Relaxed point defects in La3ScO6 (R-3)

Each is one defect in a periodic cell, named by the atoms that it adds and removes. Nearby atoms may have rearranged, and its site needn't be the most stable one. Unless it was free, the lattice is the bulk crystal's, which may come from another functional.

One interstitial B atom (BLa18O36Sc6, charge +3), loosely relaxed in r2SCAN:
61
Lattice="5.0038 -8.6668 0 -5.0038 -8.6668 0 0 0 -11.4247" pbc="T T T"
O 1.78 -11.85 -10.686
O -1.165 -13.007 -10.582
O -0.75 -9.734 -10.553
O 3.29 -8.238 -10.218
O -3.967 -7.258 -10.109
O 0.673 -1.526 -10.124
La 0.876 -7.974 -9.997
La -2.539 -5.417 -9.959
La 1.628 -3.767 -9.962
La 3.322 -10.462 -9.605
Sc -0.042 -11.511 -9.516
La -0.94 -14.976 -9.041
La -2.564 -8.989 -9.042
O -1.075 -7.026 -8.879
O 1.651 -5.935 -8.845
O -0.68 -4.011 -8.793
O 1.228 -9.969 -8.545
O 0.715 -13.272 -8.426
O -1.854 -11.247 -8.402
Sc -0.007 -5.914 -7.585
B -0.362 -3.322 -7.624
O -1.043 -2.211 -7.22
O -0.605 -15.646 -6.762
O 0.641 -3.911 -6.85
O -3.057 -8.939 -6.687
La 1.568 -9.68 -6.263
O 0.739 -7.304 -6.288
La 0.981 -13.849 -6.18
O -1.581 -5.519 -6.193
La -2.411 -11.164 -6.089
Sc -4.805 -8.584 -5.567
O -1.043 -12.928 -5.174
O -0.522 -9.966 -5.209
La -1.427 -7.725 -5.185
La 2.623 -6.266 -5.242
O 1.724 -11.772 -5.111
La -1 -3.506 -4.952
O 3.188 -8.516 -4.733
O -3.771 -7.176 -4.598
O 0.684 -1.792 -4.592
Sc 0.015 -11.556 -3.809
O 1.929 -6.091 -3.014
O -1.122 -7.268 -2.933
O -0.655 -4.049 -2.816
O 0.653 -13.137 -2.574
O -1.681 -11.318 -2.564
O 1.052 -10.231 -2.532
La 2.555 -8.36 -2.328
La -3.402 -6.686 -2.307
La 0.963 -2.302 -2.232
Sc 0.049 -5.814 -1.83
La -1.5 -13.534 -1.485
La 2.432 -11.934 -1.498
O -0.592 -15.77 -1.383
La -0.906 -9.277 -1.44
O -3.299 -8.885 -1.293
O 3.915 -10.035 -1.107
O 0.759 -7.573 -0.847
O -1.84 -5.524 -0.762
O 1.247 -4.308 -0.784
Sc 0.064 -17.221 -0.035

One interstitial B atom (BLa18O36Sc6, charge +1), loosely relaxed in r2SCAN:
61
Lattice="5.0038 -8.6668 0 -5.0038 -8.6668 0 0 0 -11.4247" pbc="T T T"
O -1.106 -13.019 -10.629
O -0.675 -9.804 -10.608
O 2.041 -11.813 -10.509
O 0.694 -1.57 -10.281
O 3.357 -8.405 -10.119
O -3.942 -7.289 -10.143
La 0.963 -8.091 -10.029
La 1.701 -3.759 -10.015
La -2.48 -5.432 -9.931
Sc 0.088 -11.514 -9.498
La -0.93 -14.999 -9.097
La -2.565 -9.051 -9.087
La 3.577 -10.511 -9.037
O -1.065 -7.167 -8.961
O 1.637 -6.019 -8.904
O 1.246 -10.004 -8.472
O -0.564 -4.18 -8.492
O 0.747 -13.344 -8.441
O -1.673 -11.25 -8.425
B 0.433 -3.586 -7.686
Sc -0.088 -6.07 -7.579
O -0.747 -15.583 -6.802
O -3.152 -8.899 -6.777
O 3.713 -10.162 -6.696
O 0.847 -4.37 -6.58
O -1.714 -5.622 -6.254
La -2.486 -11.162 -6.2
La 1.467 -9.619 -6.158
O 0.592 -7.387 -6.224
La 0.887 -13.906 -6.142
Sc 4.962 -8.693 -5.694
La 2.469 -6.154 -5.285
La -1.619 -7.772 -5.166
La -1.078 -3.466 -5.155
O -1.111 -12.92 -5.111
O 1.619 -11.813 -5.106
O -0.689 -9.985 -5.092
O 3.081 -8.348 -4.646
O -3.908 -7.195 -4.594
O 0.653 -1.805 -4.65
Sc -0.05 -11.557 -3.794
O 1.842 -6.023 -3.029
O -1.204 -7.248 -2.93
O -0.768 -4.005 -2.935
O 0.615 -13.108 -2.493
O -1.718 -11.31 -2.503
O 1.015 -10.212 -2.514
La 2.508 -8.314 -2.36
La -3.486 -6.669 -2.306
La 0.899 -2.295 -2.338
Sc -0.023 -5.769 -1.88
La -1.559 -13.52 -1.511
La -0.954 -9.243 -1.459
La 2.437 -11.876 -1.412
O -0.669 -15.74 -1.321
O 3.928 -9.975 -1.327
O -3.337 -8.879 -1.345
O 0.71 -7.524 -0.854
O -1.888 -5.486 -0.771
O 1.158 -4.287 -0.829
Sc 0.003 -17.306 -0.052

One interstitial B atom (BLa18O36Sc6, charge -1), loosely relaxed in r2SCAN:
61
Lattice="5.0038 -8.6668 0 -5.0038 -8.6668 0 0 0 -11.4247" pbc="T T T"
O 1.853 -11.898 -10.701
O -1.194 -13.079 -10.57
O -0.743 -9.822 -10.604
O 0.732 -1.623 -10.573
O 3.322 -8.382 -10.192
O -3.987 -7.362 -10.12
La -2.47 -5.484 -9.977
La 0.872 -8.097 -9.938
La 1.51 -3.796 -9.845
Sc -0.01 -11.578 -9.539
La 3.484 -10.618 -9.409
La -2.667 -9.11 -9.07
La -0.941 -15.038 -9.046
O -0.691 -4.303 -8.967
O -1.099 -7.199 -8.88
O 1.672 -6.046 -8.887
O 0.736 -13.345 -8.467
O 1.222 -10.101 -8.536
O -1.758 -11.312 -8.404
Sc -0.021 -5.822 -7.597
B 0.162 -1.942 -7.325
O 3.911 -10.138 -7.004
O -0.664 -15.566 -6.766
O -3.097 -8.866 -6.697
O 0.666 -7.446 -6.362
O -1.646 -5.541 -6.281
La 0.979 -13.836 -6.172
La -2.534 -11.236 -6.157
La 1.558 -9.667 -6.224
O 1.077 -4.608 -6.239
Sc -4.886 -8.618 -5.546
La -1.466 -7.754 -5.277
La 2.51 -6.168 -5.283
La -0.802 -3.446 -5.222
O -1.006 -12.932 -5.106
O 1.741 -11.789 -5.097
O -0.588 -9.981 -5.139
O 3.107 -8.462 -4.679
O -3.801 -7.12 -4.631
O 0.648 -1.607 -4.357
Sc -0.016 -11.556 -3.84
O -1.126 -7.282 -2.988
O 1.894 -6.055 -2.968
O -0.652 -4.038 -2.935
O 0.629 -13.12 -2.52
O -1.693 -11.327 -2.509
O 1.026 -10.219 -2.523
La 2.513 -8.332 -2.371
La -3.427 -6.674 -2.374
La 0.916 -2.316 -2.156
Sc 0.034 -5.793 -1.878
La 2.455 -11.926 -1.544
La -0.929 -9.255 -1.466
O -0.629 -15.732 -1.397
La -1.543 -13.513 -1.45
O -3.303 -8.809 -1.383
O 3.868 -9.982 -1.29
O 0.708 -7.574 -0.813
O -1.867 -5.534 -0.843
O 1.182 -4.371 -0.743
Sc 0.013 -17.255 -0.084

One interstitial B atom (BLa18O36Sc6, charge -3), loosely relaxed in r2SCAN:
61
Lattice="5.0038 -8.6668 0 -5.0038 -8.6668 0 0 0 -11.4247" pbc="T T T"
O -1.208 -13.037 -10.676
O 1.734 -11.88 -10.742
O -0.782 -9.796 -10.553
O 3.187 -8.473 -10.625
O 0.676 -1.671 -10.384
O -3.979 -7.366 -10.233
La -2.543 -5.463 -9.969
La 1.579 -3.911 -9.955
La 0.915 -8.185 -9.848
Sc -0.067 -11.639 -9.55
La 3.459 -10.649 -9.358
La -2.73 -9.043 -9.018
O -0.645 -4.289 -9.012
O -1.131 -7.162 -8.868
O 1.661 -6.098 -8.914
La -0.955 -15.472 -8.81
O 0.704 -13.398 -8.49
O -1.968 -11.312 -8.446
O 1.075 -10.28 -8.445
Sc -0.009 -5.767 -7.652
B 3.958 -9.002 -7.614
O 3.965 -10.305 -6.895
O -2.949 -8.907 -6.677
O -0.623 -15.119 -6.482
O 1.087 -4.416 -6.365
La 1.661 -9.534 -6.268
O 0.665 -7.307 -6.319
O -1.627 -5.465 -6.332
La 1.009 -13.657 -6.144
La -2.42 -11.167 -6.114
Sc 0.037 -17.161 -5.724
La -1.454 -7.68 -5.281
La -0.848 -3.41 -5.284
La 2.488 -6.094 -5.247
O -0.564 -9.913 -5.086
O -1.045 -12.76 -4.997
O 1.781 -11.666 -4.983
O -3.675 -6.985 -4.661
O 3.187 -8.378 -4.562
O 0.803 -1.806 -4.597
Sc 0.036 -11.44 -3.792
O -1.1 -7.279 -2.958
O -0.663 -4.07 -3.001
O 1.89 -6.046 -2.942
O 0.682 -13.096 -2.53
O -1.639 -11.284 -2.451
O 1.043 -10.169 -2.402
La -3.409 -6.675 -2.406
La 2.526 -8.292 -2.267
La 0.969 -2.343 -2.332
Sc 0.03 -5.791 -1.866
O -0.56 -15.742 -1.467
La -1.471 -13.507 -1.478
La 2.494 -11.92 -1.54
O 3.991 -10.045 -1.456
La -0.936 -9.223 -1.385
O -3.299 -8.879 -1.43
O -1.866 -5.505 -0.832
O 1.205 -4.317 -0.838
O 0.659 -7.508 -0.741
Sc -4.986 -8.653 -0.123

One interstitial B atom (BLa18O36Sc6, charge -2, atomic moments summing to 0.7 μB), loosely relaxed in r2SCAN:
61
Lattice="5.0038 -8.6668 0 -5.0038 -8.6668 0 0 0 -11.4247" pbc="T T T"
O 1.77 -11.873 -10.719
O -1.204 -13.07 -10.642
O 3.219 -8.461 -10.555
O -0.783 -9.792 -10.547
O 0.665 -1.648 -10.356
O -3.983 -7.357 -10.224
La -2.534 -5.459 -9.973
La 1.564 -3.893 -9.961
La 0.899 -8.155 -9.859
Sc -0.076 -11.635 -9.535
La 3.421 -10.634 -9.381
La -2.711 -9.033 -9.017
O -0.666 -4.24 -9.003
La -0.953 -15.375 -8.872
O -1.125 -7.142 -8.873
O 1.655 -6.069 -8.919
O 0.686 -13.397 -8.48
O -1.962 -11.305 -8.443
O 1.086 -10.265 -8.448
B 3.978 -9.013 -7.607
Sc -0.015 -5.746 -7.645
O 3.968 -10.272 -6.88
O -2.943 -8.901 -6.665
O -0.641 -15.203 -6.526
O 1.071 -4.405 -6.353
La 1.616 -9.557 -6.254
O 0.667 -7.307 -6.335
O -1.635 -5.464 -6.32
La 0.992 -13.692 -6.148
La -2.424 -11.173 -6.111
Sc -4.892 -8.493 -5.696
La -1.436 -7.677 -5.268
La 2.479 -6.09 -5.255
La -0.862 -3.413 -5.271
O -0.566 -9.923 -5.093
O -1.036 -12.788 -5.028
O 1.767 -11.693 -5.014
O -3.697 -7.037 -4.656
O 3.182 -8.387 -4.613
O 0.785 -1.761 -4.604
Sc 0.032 -11.466 -3.793
O -1.1 -7.283 -2.954
O 1.897 -6.055 -2.95
O -0.661 -4.064 -3.005
O 0.68 -13.108 -2.531
O -1.64 -11.298 -2.464
O 1.05 -10.186 -2.425
La -3.403 -6.681 -2.387
La 2.533 -8.311 -2.3
La 0.972 -2.341 -2.336
Sc 0.039 -5.796 -1.87
O -0.567 -15.753 -1.466
La -1.478 -13.517 -1.466
La 2.498 -11.923 -1.546
O 3.989 -10.046 -1.431
La -0.918 -9.234 -1.389
O -3.29 -8.886 -1.416
O 0.68 -7.518 -0.752
O -1.86 -5.507 -0.831
O 1.205 -4.312 -0.84
Sc -4.978 -8.653 -0.122

One interstitial B atom (BLa18O36Sc6, atomic moments summing to 0.5 μB), loosely relaxed in r2SCAN:
61
Lattice="5.0038 -8.6668 0 -5.0038 -8.6668 0 0 0 -11.4247" pbc="T T T"
O 1.886 -11.859 -10.664
O -1.175 -13.093 -10.554
O -0.706 -9.84 -10.633
O 0.698 -1.672 -10.644
O 3.306 -8.419 -10.23
O -3.98 -7.342 -10.199
La -2.469 -5.454 -9.977
La 0.894 -8.113 -9.934
La 1.552 -3.832 -9.875
Sc 0.034 -11.591 -9.532
La 3.576 -10.617 -9.266
La -2.659 -9.125 -9.234
La -0.925 -15.09 -9.027
O -1.108 -7.192 -8.859
O 1.674 -6.061 -8.87
O -0.658 -4.27 -8.946
O 0.735 -13.361 -8.462
O 1.286 -10.092 -8.482
O -1.737 -11.288 -8.406
Sc -0.041 -5.807 -7.613
B 0.419 -1.213 -7.486
O 4.097 -9.864 -6.878
O -3.573 -8.993 -6.867
O -0.745 -15.452 -6.681
O 0.614 -7.376 -6.295
O -1.677 -5.53 -6.271
O 1.027 -4.48 -6.277
La 0.936 -13.792 -6.156
La -2.476 -11.232 -6.192
La 1.547 -9.572 -6.209
Sc -0.062 -17.183 -5.393
La -1.526 -7.725 -5.269
O -0.627 -9.937 -5.2
La 2.432 -6.078 -5.25
La -0.865 -3.431 -5.248
O -1.048 -12.854 -5.109
O 1.729 -11.711 -5.137
O 3.047 -8.376 -4.598
O -3.796 -7.096 -4.622
O 0.644 -1.659 -4.513
Sc -0.023 -11.504 -3.827
O -1.126 -7.235 -3.048
O -0.685 -3.999 -2.99
O 1.871 -5.988 -2.947
O 0.631 -13.065 -2.544
O -1.697 -11.286 -2.528
O 0.995 -10.173 -2.53
La 2.452 -8.261 -2.306
La -3.432 -6.623 -2.342
La 0.917 -2.294 -2.203
Sc 0.013 -5.737 -1.882
La 2.449 -11.865 -1.513
La -0.955 -9.215 -1.482
O -0.639 -15.698 -1.413
La -1.533 -13.476 -1.449
O 3.879 -9.936 -1.406
O -3.315 -8.795 -1.414
O -1.875 -5.482 -0.851
O 0.648 -7.513 -0.794
O 1.176 -4.328 -0.768
Sc -0.027 -17.261 -0.124

One interstitial B atom (BLa18O36Sc6, charge +2, atomic moments summing to 0.4 μB), loosely relaxed in r2SCAN:
61
Lattice="5.0038 -8.6668 0 -5.0038 -8.6668 0 0 0 -11.4247" pbc="T T T"
O 1.714 -11.864 -10.731
O -1.194 -13.005 -10.556
O -0.772 -9.715 -10.549
O 3.274 -8.185 -10.241
O -3.967 -7.265 -10.072
O 0.661 -1.493 -10.082
La 0.844 -7.938 -9.968
La -2.552 -5.408 -9.961
La 1.605 -3.732 -9.917
La 3.257 -10.43 -9.72
Sc -0.051 -11.506 -9.51
La -0.954 -14.97 -9.015
La -2.555 -8.99 -8.99
O -1.072 -6.997 -8.851
O 1.653 -5.899 -8.857
O -0.818 -3.957 -8.896
O 1.211 -9.962 -8.574
O 0.705 -13.259 -8.416
O -1.837 -11.243 -8.386
B -0.462 -3.226 -7.758
Sc 0.037 -5.854 -7.537
O -1.168 -2.156 -7.287
O 0.64 -3.733 -7.106
O -0.592 -15.654 -6.752
O -3.048 -8.951 -6.669
La 1.617 -9.709 -6.263
O 0.773 -7.371 -6.339
La 1.013 -13.85 -6.158
O -1.567 -5.535 -6.239
La -2.431 -11.219 -6.064
Sc -4.797 -8.576 -5.555
O -0.993 -12.944 -5.156
O -0.498 -10.002 -5.197
La -1.382 -7.761 -5.218
La 2.622 -6.266 -5.155
O 1.757 -11.818 -5.068
La -0.889 -3.55 -5.016
O 3.206 -8.57 -4.691
O -3.733 -7.173 -4.603
O 0.684 -1.777 -4.577
Sc 0.03 -11.575 -3.817
O -1.1 -7.286 -2.95
O 1.972 -6.145 -2.918
O -0.673 -4.034 -2.814
O 0.643 -13.164 -2.547
O -1.679 -11.339 -2.545
O 1.053 -10.244 -2.506
La 2.573 -8.387 -2.289
La -3.386 -6.703 -2.323
La 0.967 -2.327 -2.223
Sc 0.064 -5.82 -1.845
La 2.438 -11.968 -1.531
O -0.559 -15.783 -1.38
La -1.491 -13.548 -1.445
La -0.901 -9.287 -1.437
O -3.297 -8.898 -1.29
O 3.91 -10.056 -1.03
O 0.739 -7.583 -0.825
O -1.839 -5.551 -0.767
O 1.237 -4.31 -0.767
Sc -4.908 -8.545 -0.011
